Relaxed structures: Cmc21 Sr2Nb2O7(010) on F-43m TiCoSb(110)

1 cell of Sr2Nb2O7(010) on 1 of TiCoSb(110), with [100] along [1-10]; the film is strained by +4.2% and +2.2% in the plane and −1.9% along its normal. The learned potential PET-MAD placed the film on the substrate, for up to three pairs of terminations. DFT then relaxed up to 6 Å on each side of the interface, with the rest of the substrate held and the rest of the film rigid, and the same atoms of each slab alone.

The interface (11 Co, 8 Nb, 28 O, 11 Sb, 8 Sr and 11 Ti atoms), relaxed in r2SCAN+rVV10:
77
Lattice="4.1292 0 0 0 5.8395 0 0 0 60.48" pbc="T T F"
Sb 4.126 2.806 6.605
Ti 4.128 5.751 6.918
Co 2.061 4.296 6.952
Co 4.126 1.406 8.832
Ti 2.066 2.919 8.763
Sb 2.063 5.836 8.879
Sb 4.128 2.91 10.87
Co 2.063 4.369 10.921
Ti 0.001 5.83 10.91
Sb 2.065 0 12.946
Co 0 1.46 12.946
Ti 2.065 2.92 12.946
Ti 0 0 15.01
Sb 0 2.92 15.01
Co 2.065 4.38 15.01
Sb 2.065 0 17.075
Co 0 1.46 17.075
Ti 2.065 2.92 17.075
Ti 0 0 19.139
Sb 0 2.92 19.139
Co 2.065 4.38 19.139
Sb 2.065 0 21.204
Co 0 1.46 21.204
Ti 2.065 2.92 21.204
Sb 0 2.912 23.263
Co 2.065 4.375 23.262
Ti 0 5.83 23.275
Sb 2.065 0.011 25.336
Co 0 1.42 25.315
Ti 2.064 2.906 25.318
Co 2.064 4.292 27.228
Sb 4.128 2.842 27.363
Ti 0.002 5.636 27.535
O 4.128 5.766 29.463
O 0.05 2.699 30.307
Sr 2.115 4.201 30.303
Nb 0.097 1.081 31.054
O 2.066 0.812 31.268
O 0.01 4.865 32.227
O 0.007 1.925 32.89
Nb 0.005 3.774 33.732
Sr 2.07 0.881 33.921
O 2.085 3.664 33.903
O 0.035 5.246 35.02
O 0.033 2.332 35.472
O 2.095 0.755 36.553
Sr 2.03 3.873 36.601
Nb 4.056 0.906 36.78
O 0.013 4.936 37.649
O 4.113 2.017 38.221
O 2.072 3.808 39.219
Nb 4.012 4.017 39.5
O 4.092 5.528 40.504
Sr 2.034 1.332 40.619
O 4.122 2.778 40.881
O 2.058 5.697 42.68
Sr 4.102 4.25 42.939
O 2.031 2.609 43.059
Nb 1.954 1.097 44.06
O 0.011 0.887 44.341
O 2.059 4.947 45.345
O 2.075 2.02 45.913
Nb 2.005 3.831 46.779
Sr 4.097 0.955 46.956
O 0.025 3.673 47.007
O 2.1 5.246 48.097
O 2.097 2.332 48.549
O 0.029 0.75 49.649
Sr 4.076 3.843 49.718
Nb 1.967 0.883 49.85
O 2.069 4.939 50.729
O 2.067 1.994 51.296
O 4.123 3.919 52.323
Nb 1.936 4.149 52.673
Sr 4.058 1.452 53.236
O 1.996 5.727 53.54
O 2.051 2.805 53.901

The strained slab of Cmc21 Sr2Nb2O7(010) alone (8 Nb, 28 O and 8 Sr atoms), relaxed in r2SCAN+rVV10:
44
Lattice="4.1292 0 0 0 5.8395 0 0 0 38.4" pbc="T T F"
O 0.005 5.67 7.083
O 4.08 2.736 7.452
Sr 2.011 4.306 7.73
Nb 4.024 1.16 8.324
O 2.076 0.935 8.671
O 0.026 4.897 9.7
O 0.025 1.995 10.253
Nb 4.049 3.766 11.139
Sr 2.022 0.882 11.272
O 2.111 3.641 11.333
O 0.053 5.217 12.437
O 0.051 2.304 12.889
O 2.114 0.726 13.97
Sr 2.049 3.845 14.018
Nb 4.074 0.877 14.197
O 0.031 4.908 15.066
O 0.003 1.988 15.638
O 2.091 3.779 16.636
Nb 4.03 3.989 16.917
O 4.11 5.499 17.921
Sr 2.053 1.303 18.036
O 0.011 2.749 18.298
O 2.076 5.668 20.097
Sr 4.12 4.221 20.356
O 2.049 2.58 20.476
Nb 1.972 1.069 21.477
O 0.03 0.859 21.758
O 2.077 4.918 22.762
O 2.094 1.992 23.33
Nb 2.023 3.802 24.196
Sr 4.115 0.926 24.373
O 0.044 3.644 24.424
O 2.118 5.217 25.514
O 2.115 2.304 25.966
O 0.047 0.722 27.066
Sr 4.094 3.814 27.135
Nb 1.986 0.855 27.267
O 2.088 4.91 28.146
O 2.085 1.965 28.713
O 0.012 3.89 29.74
Nb 1.955 4.12 30.09
Sr 4.076 1.423 30.653
O 2.014 5.699 30.957
O 2.07 2.776 31.318
